Relaxed crystal structures

CaBe2O3 (Cmc21), relaxed in r2SCAN:
{"group": "Cmc2_1", "cell": {"a": 8.989, "b": 5.156, "c": 4.694}, "sites": [["Ca", "4a", 0, 0.2904, 0.515], ["Be", "8b", 0.1823, 0.156, 0.0327], ["O", "8b", 0.2234, 0.1191, 0.3725], ["O", "4a", 0, 0.2281, 0.0119]]}

CaBe4O5 (Cmc21), relaxed in r2SCAN:
{"group": "Cmc2_1", "cell": {"a": 15.399, "b": 4.836, "c": 4.548}, "sites": [["Ca", "4a", 0, 0.2756, 0.51], ["Be", "8b", 0.1231, 0.1538, 0.0422], ["Be", "8b", 0.2078, 0.3312, 0.5262], ["O", "8b", 0.1317, 0.1447, 0.392], ["O", "8b", 0.2012, 0.3441, 0.9012], ["O", "4a", 0, 0.2435, 0.0016]]}
